Relaxed structures: Re3Sr on amorphous Al2O3

The learned potential PET-MAD made the oxide and the electrode by melting and quenching. DFT then relaxed the atoms toward forces of 0.1 eV/Å.

A periodic stack of oxide and electrode (Al58O87Re36Sr12), relaxed in r2SCAN:
193
Lattice="10.5 0 0 0 10.5 0 0 0 27.3932" pbc="T T T"
O 8.345 2.108 0.189
O 0.236 6.44 0.157
Al 1 2.74 0.326
O 8.308 8.07 0.314
O 5.858 6.418 0.394
Al 7.843 9.845 0.439
O 2.755 2.099 0.539
O 8.476 5.571 0.476
Al 4.172 0.97 0.563
O 0.365 1.069 1.119
O 10.133 3.698 1.052
Al 4.56 5.494 1.161
Al 6.987 7.394 1.303
O 1.888 8.959 1.302
O 2.936 6.073 1.448
O 6.39 9.011 1.49
Al 9.913 5.395 1.609
O 8.016 0.278 1.988
O 5.192 0.979 2.016
Al 8.555 1.991 1.963
O 7.238 3.069 2.549
O 5.249 4.729 2.548
Al 0.347 0.72 2.834
O 0.567 6.01 2.824
Al 6.342 10.176 2.799
O 6.878 6.7 2.936
Al 1.661 9.108 2.956
Al 7.116 4.82 3.123
Al 2.267 6.202 3.059
Al 5.82 2.179 3.179
O 8.875 5.146 3.201
O 9.792 2.022 3.349
O 10.39 9.529 3.309
O 1.994 0.322 3.471
O 2.282 7.77 3.895
O 2.782 4.832 4.01
O 5.472 9.062 4.082
O 6.607 0.9 4.152
O 4.569 2.801 4.204
Al 4.597 4.602 4.237
Al 10.074 5.84 4.319
Al 6.048 7.392 4.322
O 6.513 4.484 4.78
O 4.725 6.324 4.84
Al 10.068 2.718 5.013
Al 10.003 9.115 5.01
O 0.243 4.427 5.223
O 10.368 7.361 5.214
Al 1.97 0.552 5.273
O 0.995 1.92 5.545
Al 2.041 4.524 5.633
O 3.694 0.659 5.748
Al 1.821 7.871 5.699
O 1.125 9.534 5.731
Al 4.735 9.691 5.655
Al 7.291 0.931 5.819
O 8.474 2.441 5.758
O 7.011 7.423 5.801
O 8.607 9.889 5.766
Al 4.378 2.322 5.915
Al 7.189 3.631 6.18
O 3.611 8.423 6.189
O 2.299 6.215 6.303
O 3.411 3.705 6.356
Al 4.029 6.714 6.437
O 6.064 2.269 6.481
O 6.215 10.048 6.578
Al 7.534 8.866 6.787
Al 6.859 6.402 7.312
O 7.573 4.819 7.396
O 5.141 6.364 7.71
O 7.705 7.742 8.169
Sr 9.892 7.159 9.478
Sr 8.057 4.025 9.788
Sr 3.935 5.619 9.773
Sr 9.311 0.626 10.52
Sr 6.452 8.134 10.457
Sr 2.487 9.325 10.472
Sr 5.478 1.432 10.572
Sr 1.811 2.799 10.72
Re 5.901 4.474 12.06
Re 8.862 8.514 12.235
Re 7.996 5.746 12.56
Re 0.211 6.863 12.638
Re 10.129 4.291 12.653
Re 2.384 5.563 12.721
Re 7.471 2.903 13.13
Re 4.911 6.87 13.146
Re 0.229 9.814 13.11
Re 7.453 0.342 13.203
Re 2.523 8.141 13.162
Re 4.751 9.716 13.161
Re 2.508 0.632 13.316
Re 10.198 1.849 13.541
Re 4.836 1.933 13.561
Re 2.047 3.156 13.767
Re 6.904 8.266 13.794
Re 4.356 4.556 14.13
Re 0.74 5.343 14.85
Re 9.066 6.812 14.793
Re 8.933 4.096 14.92
Re 6.704 5.574 14.992
Re 0.741 8.159 15.028
Re 8.86 9.68 15.129
Re 2.917 6.682 15.15
Re 5.928 0.201 15.29
Re 3.143 9.636 15.318
Re 6.27 3.003 15.447
Re 8.478 1.59 15.519
Re 3.348 1.671 15.629
Re 0.765 0.259 15.665
Re 0.555 2.705 15.85
Re 5.008 7.962 15.768
Re 2.879 4.167 16.085
Re 7.394 7.99 16.262
Re 5.095 5.699 16.745
Sr 8.799 5.195 17.942
Sr 2.517 8.076 18.063
Sr 4.681 2.746 18.401
Sr 9.082 9.944 18.412
Al 5.886 5.757 19.382
O 1.601 6.405 19.59
O 9.301 7.543 19.737
O 4.386 4.908 19.976
O 7.404 5.07 20.148
O 5.402 1.554 20.332
O 6.141 7.371 20.331
Al 2.93 5.679 20.522
Al 0.174 6.765 20.559
Al 7.859 7.872 20.736
O 7.585 9.637 20.682
Al 6.315 0.233 21.142
O 10.078 5.14 21.2
O 3.451 7.147 21.489
Al 8.334 5.076 21.63
Al 5.026 7.889 21.593
Al 5.356 2.582 21.774
O 4.912 9.679 21.829
O 2.119 5.031 21.969
O 0.672 7.602 22.039
O 8.418 6.92 22.267
O 6.731 1.486 22.364
O 5.53 4.089 22.577
Al 0.53 4.624 22.648
O 3.983 1.84 22.739
O 8.491 3.785 22.806
Al 2.159 6.74 22.857
O 5.813 7.173 22.99
Al 3.842 10.498 22.993
Al 9.844 7.304 23.445
O 2.105 0.407 23.464
Al 7.721 2.385 23.496
O 0.802 3.04 23.487
Al 5.215 5.519 23.452
Al 2.358 2.21 23.55
O 0.559 5.989 23.826
O 2.599 8.323 23.921
O 3.584 5.97 24.016
O 10.13 9.106 24.026
O 9.012 1.325 24.251
Al 1.339 9.523 24.292
O 4.694 0.171 24.539
Al 6.863 7.485 24.483
O 7.21 9.291 24.607
Al 4.841 1.921 24.774
O 6.549 2.328 24.841
Al 10.153 2.631 24.848
Al 8.781 10.075 24.79
O 3.285 2.79 24.946
O 6.29 5.717 24.881
O 8.676 7.086 25.032
Al 3.689 7.386 25.012
O 5.257 8.025 25.453
O 9.359 3.928 25.6
Al 5.602 9.724 25.744
O 0.595 1.87 26.14
O 1.439 9.756 26.078
Al 6.003 5.194 26.48
O 2.747 7.303 26.495
O 9.211 10.143 26.542
O 4.899 2.052 26.693
Al 6.77 2.063 26.656
Al 3.361 3.276 26.668
Al 9.181 6.85 26.735
O 6.662 0.221 26.771
Al 0.266 0.304 26.916
O 6.874 3.831 26.97
O 1.842 4.219 26.985
O 4.356 4.695 26.975
O 4.087 9.923 27.092
Al 8.666 3.86 27.166
Al 2.618 8.963 27.178
Al 1.897 5.956 27.311

A periodic stack of oxide and electrode (Al58O87Re36Sr12), relaxed in r2SCAN:
193
Lattice="10.5 0 0 0 10.5 0 0 0 26.7811" pbc="T T T"
O 10.171 1.163 0.045
O 7.413 2.698 0.311
O 2.627 2.009 0.398
O 7.034 7.781 0.558
O 2.413 10.068 0.628
Al 8.508 1.386 0.826
Al 2.361 8.188 0.797
Al 0.536 10.186 0.938
O 5.351 3.822 1.098
O 0.465 3.382 1.248
Al 7.154 4.395 1.158
O 4.263 8.285 1.157
Al 1.592 4.868 1.319
O 2.416 6.577 1.575
O 0.743 8.523 1.724
Al 2.663 1.011 1.827
O 0.073 5.591 2.066
O 6.768 5.817 2.298
Al 7.373 7.45 2.327
O 8.852 0.854 2.42
O 1.06 0.665 2.482
Al 4.317 3.48 2.488
O 8.156 3.907 2.536
Al 9.898 4.005 2.502
O 2.846 4.434 2.596
Al 0.181 7.198 2.756
Al 4.598 8.502 2.887
O 3.895 1.75 2.961
Al 2.858 6.106 3.208
O 8.954 7.529 3.18
O 6.344 8.662 3.158
Al 10.178 1.174 3.48
O 5.302 4.105 3.837
Al 7.069 4.737 3.845
O 4.274 6.969 3.779
O 10.203 2.922 3.878
O 3.83 9.735 3.933
O 1.44 6.774 4.033
Al 4.358 0.971 4.585
O 6.161 0.589 4.721
O 9.361 5.364 4.769
Al 6.577 9.38 4.801
O 6.96 6.307 4.861
Al 8.678 6.99 4.985
O 10.069 0.375 5.077
O 7.601 3.435 5.095
O 2.69 3.501 5.155
Al 9.367 3.724 5.257
Al 5.307 6.758 5.302
Al 4.322 3.985 5.35
O 8.06 8.778 5.456
Al 6.782 2.001 5.715
Al 3.597 9.202 5.747
Al 1.29 6.859 5.826
O 10.203 7.686 5.831
O 5.295 8.494 5.763
O 5.029 2.445 5.897
Al 9.666 9.35 5.953
O 3.639 0.421 6.196
O 4.564 5.486 6.186
O 2.466 8.065 6.328
O 10.381 2.894 6.5
Al 1.595 3.623 6.51
Al 9.709 1.243 6.705
O 1.427 5.375 6.729
O 7.967 1.33 6.759
Al 4.037 1.821 7.521
O 9.938 10.159 7.498
O 2.514 2.795 7.781
Sr 3.395 5.467 8.408
Sr 7.316 10.344 8.734
Re 7.529 5.714 9.071
Sr 0.377 8.575 9.307
Re 5.587 2.784 9.556
Sr 1.99 2.425 10.478
Re 5.609 6.043 10.635
Re 7.657 7.659 10.577
Re 7.556 3.785 10.66
Re 9.405 5.827 10.848
Re 3.51 7.4 11.085
Re 5.614 1.06 11.221
Re 8.873 1.673 11.303
Re 5.567 8.862 11.384
Re 5.091 3.768 11.819
Re 1.232 6.009 11.844
Re 0.223 10.343 12.024
Re 7.807 9.978 12.147
Re 3.393 10.206 12.155
Re 9.612 8.032 12.343
Re 9.685 3.936 12.375
Re 1.692 8.297 12.708
Re 3.514 5.396 12.867
Re 7.082 2.314 13.025
Sr 7.232 6.063 13.325
Re 4.271 1.905 13.382
Re 1.554 3.68 13.428
Re 4.232 7.974 13.511
Re 9.935 1.684 13.579
Re 1.901 1.102 13.786
Re 5.716 10.185 13.789
Re 5.242 4.163 14.528
Re 8.291 8.765 14.49
Re 0.164 9.651 14.457
Re 8.06 0.645 14.994
Re 2.703 9.467 14.989
Sr 1.089 6.309 15.125
Re 3.103 3.4 15.329
Re 4.408 6.388 15.402
Re 6.043 8.274 15.402
Re 5.821 1.931 15.485
Sr 8.566 3.799 15.655
Re 3.633 1.071 16.153
Sr 0.568 1.228 16.978
Sr 8.864 7.781 17.483
Sr 5.235 4.396 17.842
Sr 6.536 10.441 17.837
Sr 3.318 8.54 18.002
Al 3.285 1.317 18.856
O 8.077 8.911 19.491
O 2.349 10.388 19.529
O 4.77 2.083 19.749
O 7.714 1.327 19.841
O 10.185 1.004 19.992
O 2.371 2.585 19.973
O 10.165 3.757 20.113
O 4.884 4.701 20.23
O 5.445 10.098 20.28
Al 8.866 10.234 20.332
Al 9.107 2.417 20.374
Al 7.759 7.3 20.487
Al 1.041 0.021 20.649
Al 6.061 1.208 20.58
Al 3.863 3.343 20.695
O 5.86 7.403 20.838
Al 1.213 3.62 20.853
O 10.397 9.198 20.968
O 2.487 4.761 21.314
O 7.491 5.435 21.298
Al 5.767 5.699 21.297
Al 5.121 8.886 21.45
O 8.652 2.791 22.08
O 8.5 10.447 22.057
O 6.312 1.739 22.195
O 8.303 7.788 22.173
O 1.417 0.326 22.409
Al 8.457 4.536 22.435
O 3.572 8.943 22.414
O 4.119 3.157 22.498
O 0.964 3.048 22.613
Al 9.58 8.994 22.586
Al 3.467 4.785 22.763
Al 7.987 1.362 23.037
O 5.03 5.642 22.96
O 5.934 9.171 23.008
Al 2.05 9.362 23.214
O 9.872 5.213 23.27
Al 0.745 1.553 23.523
O 0.582 8.427 23.541
Al 5.308 2.248 23.581
Al 7.303 8.255 23.565
Al 0.796 4.368 23.781
O 7.585 4.579 24.015
O 2.35 5.246 24.037
Al 4.473 9.648 23.982
O 9.619 1.092 24.068
O 4.309 0.927 24.184
O 8.627 9.132 24.331
O 6.877 1.353 24.485
Al 5.959 5.329 24.518
O 6.882 6.988 24.741
O 2.819 9.671 24.77
O 5.332 3.605 24.945
O 1.697 1.744 24.978
Al 9.067 4.899 25.046
O 10.461 3.783 25.271
Al 0.391 7.894 25.25
Al 9.309 10.461 25.438
O 9.631 6.672 25.528
O 5.449 9.223 25.5
Al 3.127 0.838 25.721
Al 2.888 5.849 25.668
Al 6.324 0.262 25.771
O 4.64 6.304 25.755
O 1.95 7.365 25.963
Al 8.004 6.959 26.131
O 10.491 9.332 26.166
Al 1.044 2.731 26.445
Al 5.689 2.772 26.495
O 2.186 4.52 26.514
O 7.887 5.225 26.524
O 7.88 0.059 26.567
O 5.029 1.152 26.6
Al 5.338 7.803 26.561

A periodic stack of oxide and electrode (Al58O87Re36Sr12), relaxed in r2SCAN:
193
Lattice="10.5 0 0 0 10.5 0 0 0 27.4458" pbc="T T T"
O 2.094 9.492 0.027
O 8.227 8.481 0.28
O 6.165 0.211 0.476
O 0.754 1.27 0.582
O 8.255 2.237 0.703
Al 6.574 5.993 0.86
O 5.604 7.504 0.853
Al 9.461 7.348 0.953
Al 6.584 9.006 0.959
Al 2.398 1.535 1.37
Al 9.803 1.89 1.389
Al 3.788 6.487 1.416
O 5.093 5.111 1.524
Al 1.987 8.964 1.693
Al 7.142 1.063 1.871
O 8.065 6.463 1.852
O 0.496 7.887 1.884
O 3.076 2.913 2.236
O 6.01 2.29 2.384
O 2.28 0.097 2.463
Al 4.845 3.531 2.467
O 2.382 5.532 2.481
O 3.272 7.945 2.48
O 8.918 0.819 2.595
O 6.86 9.719 2.592
O 0.054 2.779 2.765
Al 1.121 6.628 3.082
O 10.135 5.734 3.328
Al 2.491 4.002 3.519
Al 8.427 6.187 3.539
Al 9.993 1.301 3.881
O 4.221 4.244 4.018
Al 10.04 4.029 4.061
Al 2.294 0.36 4.218
Al 6.819 9.082 4.211
Al 3.563 7.88 4.322
O 8.216 4.639 4.403
O 1.669 7.472 4.542
O 8.065 7.652 4.488
O 5.415 8.056 4.527
O 0.549 0.112 4.718
O 2.713 1.923 4.787
O 1.232 4.337 4.764
O 3.253 9.585 4.946
O 9.679 2.523 5.043
O 6.774 10.408 5.516
O 3.847 6.542 5.631
Al 4.446 4.786 5.669
O 5.319 2.644 6.041
Al 7.605 4.588 6.107
O 6.01 5.437 6.238
Al 5.436 7.252 6.185
Al 8.505 7.387 6.248
Al 1.133 7.504 6.233
Al 3.628 2.22 6.251
O 9.988 8.312 6.34
Al 0.149 9.979 6.379
Al 6.634 1.61 6.483
Al 1.465 4.493 6.574
O 3.182 3.948 6.672
Al 3.316 9.742 6.729
Al 9.633 2.378 6.784
O 7.872 2.914 6.823
O 8.676 5.766 6.83
O 7.008 7.997 6.903
O 1.671 9.101 7.023
O 4.714 8.762 7.136
Al 6.304 9.591 7.096
O 9.733 0.678 7.202
O 1.217 6.108 7.199
O 3.517 0.843 7.322
O 0.254 3.532 7.364
O 6.504 0.585 7.964
Sr 9.755 5.065 9.131
Sr 8.567 0.644 9.537
Sr 1.105 8.482 9.745
Sr 4.542 0.671 9.84
Sr 4.681 5.047 9.791
Re 1.263 1.661 10.939
Re 6.501 7.506 11.394
Re 9.936 3.073 11.718
Re 2.144 4.256 11.863
Re 3.193 7.563 11.945
Re 8.873 7.935 11.946
Re 7.306 2.441 12.049
Re 7.579 5.344 12.143
Re 10.4 10.454 12.075
Re 7.383 10.086 12.349
Re 10.43 5.534 12.443
Re 2.524 10.101 12.387
Re 5.151 3.518 12.603
Re 2.971 2.11 12.822
Re 4.932 5.954 12.848
Re 5.226 0.884 12.925
Re 0.664 8.048 12.988
Re 4.902 8.915 13.029
Re 2.291 5.959 13.643
Re 9.024 1.34 13.772
Re 0.778 2.895 13.885
Re 6.973 7.72 13.904
Re 8.745 3.928 13.978
Re 1.139 0.254 14.378
Re 9.143 9.317 14.352
Re 6.75 2.548 14.538
Re 9.144 6.473 14.472
Re 2.73 8.49 14.59
Re 6.536 5.253 14.698
Re 6.953 0.006 14.886
Re 3.729 0.297 14.943
Re 0.534 4.991 15.252
Re 4.545 6.668 15.355
Re 0.38 7.998 15.563
Sr 3.489 3.469 15.785
Re 5.151 9.041 15.824
Re 2.239 6.453 16.345
Sr 9.822 1.167 16.894
Sr 7.895 8.077 17.123
Sr 8.557 4.436 17.244
Sr 6.135 1.141 17.776
Sr 2.457 9.424 17.856
O 8.259 2.388 18.555
Sr 4.726 6.168 18.715
Al 8.283 9.908 19.982
Al 8.035 2.497 20.263
O 2.375 9.66 20.471
O 6.513 6.383 20.644
O 10.005 9.531 20.644
O 6.783 3.751 20.703
O 3.304 6.734 20.715
O 7.341 0.852 20.781
O 4.727 1.573 20.869
O 1.27 1.779 20.974
O 5.101 9.075 21.007
O 3.561 3.771 21.128
Al 0.948 10.433 21.122
O 9.236 3.377 21.193
Al 3.373 8.435 21.229
Al 3.022 2.004 21.312
Al 5.279 3.243 21.393
Al 5.76 0.226 21.459
Al 7.656 5.244 21.463
O 9.199 6.283 21.5
Al 6.319 7.857 21.525
O 7.83 8.755 21.479
Al 9.467 8.081 21.601
Al 2.831 5.332 21.675
Al 0.328 3.149 21.797
O 1.106 4.835 21.949
Al 10.416 5.922 22.799
O 0.2 7.697 22.862
O 0.892 10.243 22.867
O 3.027 1.507 23.043
O 3.032 8.238 22.958
O 5.371 3.142 23.145
O 5.51 0.265 23.178
O 7.363 5.295 23.173
O 5.849 7.695 23.248
O 3.616 5.563 23.254
O 0.445 2.594 23.48
Al 1.448 8.677 23.764
Al 1.51 1.048 23.908
Al 4.579 1.701 23.986
Al 4.204 7.169 23.962
Al 4.683 4.441 24.204
Al 6.837 6.524 24.254
O 10.236 5.256 24.416
Al 5.518 9.712 24.675
O 3.806 3.15 25.008
Al 0.187 3.548 24.997
O 5.334 5.886 24.975
O 1.953 9.925 25.039
O 8.242 7.064 25.23
O 1.749 7.379 25.161
O 4.328 8.445 25.264
O 7.061 9.478 25.314
O 4.72 0.635 25.423
O 1.287 1.774 25.589
O 9.181 3.668 25.937
Al 9.025 5.557 25.9
Al 8.484 8.823 25.947
O 9.958 9.739 26.043
O 1.543 4.316 26.12
Al 2.792 8.504 26.145
Al 2.609 2.863 26.208
Al 1.436 6.116 26.416
Al 0.906 0.09 26.489
O 6.163 2.73 26.456
Al 5.226 1.372 26.926
Al 7.693 3.331 26.882
O 7.536 5.142 27.064
O 10.222 6.346 27.073
O 3.464 1.83 27.414
O 2.801 6.841 27.38

A periodic stack of oxide and electrode (Al58O87Re36Sr12), relaxed in r2SCAN:
193
Lattice="10.5 0 0 0 10.5 0 0 0 26.7307" pbc="T T T"
O 5.201 3.117 0.03
O 8.041 0.352 0.395
Al 4.92 4.99 0.378
O 5.823 6.53 0.369
Al 7.621 6.848 0.361
O 4.132 0.657 1.004
Al 6.637 3 1.041
O 3.213 4.909 0.962
O 3.487 8.314 1.194
Al 0.415 1.981 1.315
Al 5.332 8.148 1.331
O 7.256 8.385 1.293
Al 2.592 10.037 1.295
O 0.85 6.16 1.72
O 1.733 0.981 1.947
O 1.285 3.372 1.891
O 6.174 4.458 1.863
O 6.547 1.602 2.043
Al 2.112 7.478 2
Al 8.151 0.626 2.247
O 8.239 6.337 2.265
O 1.419 9.041 2.346
O 9.516 1.865 2.378
Al 2.092 4.879 2.413
Al 5.099 0.711 2.451
O 9.198 9.714 2.537
Al 8.265 8.245 2.841
O 5.351 9.497 2.758
Al 9.986 6.074 2.924
Al 6.745 5.67 2.98
O 5.424 6.85 2.955
Al 2.351 2.271 3.087
O 2.743 6.434 3.295
O 3.916 1.406 3.567
O 9.808 7.66 3.603
Al 0.127 9.268 3.641
O 2.926 3.886 3.661
Al 9.907 1.847 4.112
O 10.45 4.897 4.083
Al 4.226 6.582 4.213
O 7.302 8.187 4.4
O 1.168 2.076 4.458
Al 5.741 9.069 4.454
O 7.143 5.426 4.685
O 10.053 0.169 4.811
Al 7.241 1.261 4.935
O 8.61 2.675 4.937
O 1.183 8.684 5.029
O 4.24 8.157 5.076
O 5.881 2.561 5.177
Al 4.471 1.371 5.304
O 5.766 0.09 5.363
Al 3.024 4.177 5.393
O 4.534 5.188 5.383
Al 6.151 4.277 5.647
O 3.085 0.135 5.826
Al 0.069 5.067 5.837
Al 7.762 7.001 5.798
Al 2.758 8.914 5.799
Al 1.878 1.419 5.958
O 3.281 2.567 6.118
O 9.793 6.66 6.228
O 1.777 4.944 6.308
Al 0.39 8.032 6.541
Al 9.762 0.275 6.582
Al 8.447 2.973 6.692
O 8.222 1.153 6.847
O 7.074 3.99 7.096
O 9.815 3.988 7.058
O 0.673 1.212 7.182
O 2.071 8.145 7.259
O 9.895 9.237 7.362
Sr 3.532 6.667 8.556
Sr 1.054 3.323 8.688
Sr 8.213 5.528 8.793
Sr 7.227 9.675 9.121
Sr 0.957 9.807 9.4
Sr 4.95 2.439 10.697
Re 0.395 5.462 11.14
Re 5.027 7.654 11.338
Re 2.367 7.2 11.387
Re 6.137 5.539 11.469
Re 10.315 2.282 11.592
Re 3.399 9.694 11.553
Re 8.085 3.472 11.659
Re 10.311 7.871 11.799
Re 7.473 1.046 11.989
Re 2.125 1.39 11.96
Re 7.873 8.581 12.047
Re 2.162 4.032 12.087
Re 8.422 5.976 12.279
Re 9.723 10.497 12.407
Re 5.63 9.821 12.61
Re 4.071 5.461 12.921
Re 1.413 9.363 13.186
Re 10.252 4.229 13.313
Re 6.26 3.896 13.505
Re 1.548 6.36 13.611
Re 3.714 7.999 13.739
Re 3.638 2.684 13.795
Re 6.46 7.21 13.813
Re 6.002 1.444 14.121
Re 0.867 1.653 14.115
Re 8.486 2.45 14.052
Re 9.406 7.777 14.115
Re 3.559 0.187 14.172
Re 7.878 9.921 14.397
Re 8.124 5.198 14.696
Re 1.778 3.983 14.917
Re 5.675 9.168 15.121
Re 10.269 10.209 15.197
Re 10.445 5.925 15.514
Re 1.254 8.22 15.498
Re 9.95 3.484 15.995
Sr 4.885 5.287 16.031
Sr 7.609 1.371 17.128
Sr 8.385 7.772 17.383
Sr 1.357 1.432 17.492
Sr 3.856 9.21 17.61
Sr 1.598 5.76 17.999
O 9.672 5.898 18.75
Al 9.141 4.164 18.837
O 2.881 0.25 19.56
O 0.123 0.39 19.551
O 7.853 1.553 19.894
O 1.179 8.023 20.145
Al 1.348 9.821 20.112
O 10.259 3.119 20.155
O 7.645 4.204 20.171
Al 10.083 6.89 20.151
O 8.862 8.17 20.181
Al 9.528 1.452 20.359
O 5.045 2.662 20.487
O 1.235 5.609 20.495
Al 3.594 1.535 20.575
Al 6.829 2.675 20.77
O 6.354 7.067 20.758
O 2.651 3.035 20.965
Al 1.089 3.913 21.023
Al 7.455 5.612 21.34
Al 2.208 6.915 21.298
O 9.341 5.785 21.396
Al 7.61 8.248 21.385
Al 4.254 3.993 21.527
O 3.601 5.666 21.526
O 3.643 8.121 21.506
Al 4.943 6.83 21.83
O 1.62 10.127 21.882
O 4.092 0.665 22.116
O 9.464 0.886 22.147
O 5.937 4.832 22.077
O 7.094 9.659 22.187
Al 3.282 9.604 22.369
O 6.695 1.895 22.528
O 0.701 4.25 22.717
O 7.83 7.034 22.727
Al 10.349 5.848 22.815
Al 7.815 0.527 22.909
O 1.14 7.157 22.864
Al 0.463 0.428 22.96
Al 5.037 1.693 23.256
O 4.402 3.345 23.257
O 5.273 6.773 23.607
O 1.101 1.805 23.9
Al 5.213 4.903 23.952
O 3.15 8.988 24.041
Al 0.338 3.401 24.206
Al 6.972 6.903 24.206
O 9.597 5.502 24.34
Al 1.411 8.299 24.331
O 0.586 9.899 24.373
O 9.186 2.926 24.597
O 7.892 0.339 24.7
O 6.864 5.116 24.745
O 4.65 0.878 24.844
Al 1.363 0.887 25.447
Al 8.364 4.368 25.357
O 4.104 4.937 25.386
Al 4.043 9.711 25.417
O 7.661 7.881 25.528
O 1.009 4.442 25.585
O 0.976 7.351 25.695
Al 8.688 1.549 25.862
Al 0.008 5.954 25.852
O 2.589 2.382 26.03
Al 2.657 4.176 26.123
Al 7.271 9.58 26.126
O 2.459 10.185 26.212
O 5.476 9.232 26.319
O 10.471 1.434 26.432
Al 4.185 1.767 26.362
O 7.932 3.056 26.62
O 8.902 5.647 26.632

A periodic stack of oxide and electrode (Al58O87Re36Sr12), relaxed in r2SCAN:
193
Lattice="10.5 0 0 0 10.5 0 0 0 25.4938" pbc="T T T"
O 10.365 10.046 0.05
O 7.933 8.301 0.324
Al 10.235 3.213 0.477
O 2.206 5.829 0.633
O 7.333 5.544 0.842
Al 0.55 6.242 0.751
O 1.537 3.071 1.12
O 4.632 1.612 1.216
O 4.461 4.475 1.205
O 9.442 1.82 1.362
O 10.194 4.799 1.449
O 2.827 9.381 1.379
Al 5.305 10.306 1.518
O 6.917 3.117 1.556
O 7.077 0.155 1.735
Al 10.305 0.268 1.663
Al 3.14 5.325 2.007
O 0.568 7.623 1.975
O 5.875 8.468 1.999
Al 7.623 8.877 1.996
Al 7.813 1.727 2.081
Al 5.197 3.068 2.06
O 1.278 0.852 2.314
Al 2.215 8.123 2.427
Al 7.469 5.688 2.62
O 3.466 6.933 2.731
Al 1.768 2.645 2.845
O 8.264 7.321 2.838
O 9.26 9.702 2.808
Al 2.801 0.128 2.933
Al 10.08 4.522 3.204
Al 5.131 7.381 3.181
O 4.572 10.4 3.156
O 2.533 4.389 3.414
Al 9.912 7.657 3.382
O 8.366 4.426 3.548
O 5.955 5.844 3.469
O 8.174 1.767 3.828
O 0.316 3.038 3.832
O 5.397 3.164 3.754
O 2.036 9.233 3.832
O 2.839 1.685 3.873
O 0.013 6.016 3.911
Al 8.64 0.115 4.387
O 5.086 8.299 4.668
Al 5.386 10.05 4.703
Al 8.027 3.265 4.91
O 7.116 10.069 4.929
Al 5.361 4.42 4.951
O 10.307 0.298 5.117
O 10.388 8.104 5.097
Al 2.777 4.875 5.224
Al 0.173 2.05 5.343
Al 1.05 9.431 5.315
O 4.265 5.84 5.415
Al 3.274 1.874 5.55
Al 0 6.357 5.669
O 4.333 0.447 5.887
O 3.813 3.519 5.875
O 6.815 4.067 5.944
O 9.231 2.682 6.104
Al 5.104 7.264 6.088
O 1.507 5.586 6.188
O 1.631 2.067 6.324
O 9.161 5.556 6.348
O 6.626 6.791 6.697
O 2.028 9.565 6.738
Al 7.608 5.452 7.234
O 4.413 8.307 7.279
Al 3.782 9.984 7.437
Sr 10.384 4.175 8.004
Sr 0.789 0.544 8.25
Sr 7.266 2.074 8.345
Sr 2.492 7.321 8.496
Sr 6.814 8.355 8.613
Sr 3.457 3.119 8.743
Re 8.018 5.39 9.928
Re 4.417 0.021 10.04
Re 10.112 6.681 10.09
Re 5.79 4.401 10.549
Re 10.412 9.366 10.529
Re 1.319 4.685 10.902
Re 5.739 1.888 11.103
Re 2.267 10.349 11.225
Re 8.652 0.594 11.288
Re 0.76 2.05 11.286
Re 8.276 3.201 11.348
Re 3.627 5.608 11.36
Re 6.267 6.767 11.509
Re 1.569 7.55 11.564
Re 8.486 8.018 11.61
Re 4.099 8.244 11.565
Re 6.459 9.784 11.625
Re 3.376 2.682 11.901
Re 9.836 5.68 12.43
Re 0.156 9.712 12.947
Re 4.368 0.256 12.973
Re 5.856 4.227 12.993
Re 0.756 3.627 13.187
Re 7.032 1.56 13.303
Re 9.747 1.581 13.487
Re 2.624 8.921 13.538
Re 1.907 1.129 13.591
Re 1.802 6.149 13.637
Re 4.447 6.485 13.606
Re 8.405 3.988 13.669
Re 7.448 6.632 13.666
Re 8.171 9.493 13.731
Re 5.764 8.707 13.928
Re 3.259 3.987 13.98
Re 10.198 7.544 13.987
Re 4.932 2.155 14.404
Sr 6.16 4.552 16.24
Sr 7.885 1.039 16.285
Sr 0.597 4.144 16.286
Sr 2.831 7.477 16.508
Sr 3.136 1.232 16.731
Sr 8.537 7.345 16.656
Al 3.586 4.75 18.286
O 2.76 3.189 18.405
O 3.873 8.512 18.557
Al 8.804 4.366 18.659
O 7.065 4.907 18.743
O 9.311 8.15 18.949
O 1.474 7.062 19.022
O 6.888 10.047 18.958
O 8.339 2.312 19.055
Al 5.318 9.088 19.317
O 0.102 3.497 19.354
O 6.371 7.595 19.384
Al 7.84 8.643 19.647
Al 6.039 5.854 19.743
Al 7.268 1.119 19.848
O 0.827 1.181 19.767
Al 1.8 2.852 19.834
Al 2.805 7.86 19.816
O 4.283 5.441 19.851
Al 10.437 7.131 19.863
Al 9.766 1.941 20.118
O 9.55 5.601 20.067
O 5.907 1.766 20.595
O 2.111 9.26 20.636
O 8.734 0.475 20.761
O 4.868 9.72 20.829
O 2.875 1.774 20.944
Al 1.753 0.399 21.02
O 1.919 4.378 20.983
Al 0.105 4.507 21.03
O 7.88 8.473 21.384
Al 4.5 2.051 21.531
O 6.468 5.781 21.514
O 3.039 7.119 21.488
O 10.129 2.846 21.648
Al 3.412 5.229 21.554
O 0.304 7.435 21.709
O 4.678 3.779 21.895
Al 1.759 8.442 22.201
Al 6.89 7.326 22.282
Al 8.645 9.964 22.276
Al 5.394 9.963 22.431
Al 6.288 4.254 22.473
O 7.677 3.135 22.583
O 1.053 10.326 22.567
O 10.02 5.092 22.727
O 7.017 10.483 22.841
O 5.47 8.195 22.89
O 4.615 0.993 23.01
Al 9.714 6.83 23.106
Al 9.476 3.431 23.189
O 9.417 8.773 23.337
Al 7.519 1.555 23.437
O 3.61 5.606 23.379
O 9.196 0.962 23.457
O 7.839 6.721 23.634
Al 4.115 7.292 23.636
O 2.777 8.511 23.83
Al 0.388 0.645 24.026
O 6.065 4.535 24.226
O 0.525 2.578 24.357
O 3.739 3.053 24.611
O 2.136 0.715 24.826
Al 4.851 1.53 24.798
O 6.556 2.054 24.78
Al 4.385 4.84 24.839
O 8.86 3.639 24.891
O 10.319 7.02 24.862
Al 9.476 8.607 25.038
Al 2.187 2.462 25.091
O 5.097 6.764 25.062
Al 3.041 9.736 25.144
Al 6.9 6.856 25.211
O 4.76 10.181 25.249
Al 7.189 3.844 25.434
